Relaxed crystal structures

MnCoAl2 (Fm-3m), no spin, relaxed in r2SCAN:
{"group": "Fm-3m", "cell": {"a": 5.719}, "sites": [["Mn", "4a", 0, 0, 0], ["Co", "4b", 0.5, 0.5, 0.5], ["Al", "8c", 0.25, 0.25, 0.25]]}

CrCoAl2 (P4/mmm), relaxed in r2SCAN:
{"group": "P4/mmm", "cell": {"a": 2.928, "c": 6.057}, "sites": [["Cr", "1a", 0, 0, 0], ["Co", "1b", 0, 0, 0.5], ["Al", "2h", 0.5, 0.5, 0.2783]]}

CrCoAl2 (P4/mmm), relaxed in PBEsol:
{"group": "P4/mmm", "cell": {"a": 2.878, "c": 6.003}, "sites": [["Cr", "1a", 0, 0, 0], ["Co", "1b", 0, 0, 0.5], ["Al", "2h", 0.5, 0.5, 0.2724]]}

VCoAl2 (P4/mmm), relaxed in r2SCAN:
{"group": "P4/mmm", "cell": {"a": 2.771, "c": 6.628}, "sites": [["V", "1a", 0, 0, 0], ["Co", "1b", 0, 0, 0.5], ["Al", "2h", 0.5, 0.5, 0.2833]]}

Fe3Co2Al8 (I-43m), relaxed in r2SCAN:
{"group": "I-43m", "cell": {"a": 8.76}, "sites": [["Al", "8c", 0.1048, 0.1048, 0.1048], ["Co", "8c", 0.8323, 0.8323, 0.8323], ["Fe", "12e", 0.3636, 0, 0], ["Al", "24g", 0.3092, 0.3092, 0.0414]]}

FeCoAl3 (P3m1), relaxed in r2SCAN:
{"group": "P3m1", "cell": {"a": 4.066, "c": 4.935}, "sites": [["Al", "1a", 0, 0, 0], ["Fe", "1b", "1/3", "2/3", 0.1859], ["Co", "1c", "2/3", "1/3", 0.9281], ["Al", "1b", "1/3", "2/3", 0.6893], ["Al", "1c", "2/3", "1/3", 0.4187]]}

Fe3CoAl6 (P4/mmm), relaxed in r2SCAN:
{"group": "P4/mmm", "cell": {"a": 2.954, "c": 14.086}, "sites": [["Fe", "1a", 0, 0, 0], ["Al", "2h", 0.5, 0.5, 0.1015], ["Fe", "2g", 0, 0, 0.2014], ["Al", "2h", 0.5, 0.5, 0.2869], ["Al", "2g", 0, 0, 0.4064], ["Co", "1d", 0.5, 0.5, 0.5]]}

Fe3CoAl6 (P4/mmm), relaxed in r2SCAN:
{"group": "P4/mmm", "cell": {"a": 2.983, "c": 27.926}, "sites": [["Fe", "1a", 0, 0, 0], ["Al", "2h", 0.5, 0.5, 0.0498], ["Fe", "2g", 0, 0, 0.0965], ["Al", "2h", 0.5, 0.5, 0.1476], ["Co", "2g", 0, 0, 0.1991], ["Al", "2h", 0.5, 0.5, 0.2426], ["Al", "2g", 0, 0, 0.3018], ["Fe", "2h", 0.5, 0.5, 0.3484], ["Al", "2g", 0, 0, 0.3948], ["Al", "2h", 0.5, 0.5, 0.4535], ["Fe", "1b", 0, 0, 0.5]]}

Fe4Co3Al14 (P4/mnc), relaxed in r2SCAN:
{"group": "P4/mnc", "cell": {"a": 6.249, "c": 14.699}, "sites": [["Fe", "8h", 0.2629, 0.0871, 0], ["Co", "2b", 0, 0, 0.5], ["Co", "4e", 0, 0, 0.2988], ["Al", "4e", 0, 0, 0.1319], ["Al", "8g", 0.1633, 0.6633, 0.25], ["Al", "16i", 0.1997, 0.4168, 0.1005]]}

Co2CuAl3 (P4/mmm), relaxed in r2SCAN:
{"group": "P4/mmm", "cell": {"a": 2.848, "c": 8.803}, "sites": [["Cu", "1a", 0, 0, 0], ["Al", "2h", 0.5, 0.5, 0.1797], ["Co", "2g", 0, 0, 0.337], ["Al", "1d", 0.5, 0.5, 0.5]]}

Fe5Co3Al20 (Amm2), relaxed in r2SCAN:
{"group": "Amm2", "cell": {"a": 7.697, "b": 7.606, "c": 13.159}, "sites": [["Fe", "2a", 0, 0, 0.125], ["Fe", "4d", 0, 0.176, 0.947], ["Fe", "4e", 0.5, 0.1872, 0.0691], ["Co", "2b", 0.5, 0, 0.8777], ["Co", "2a", 0, 0, 0.6719], ["Co", "2b", 0.5, 0, 0.3397], ["Al", "2a", 0, 0, 0.4733], ["Al", "4d", 0, 0.2982, 0.7727], ["Al", "2b", 0.5, 0, 0.5397], ["Al", "4e", 0.5, 0.2972, 0.2407], ["Al", "4c", 0.2615, 0, 0.0057], ["Al", "4c", 0.3066, 0, 0.2034], ["Al", "8f", 0.3091, 0.2931, 0.908], ["Al", "4c", 0.1947, 0, 0.8089], ["Al", "8f", 0.1956, 0.2954, 0.1044]]}
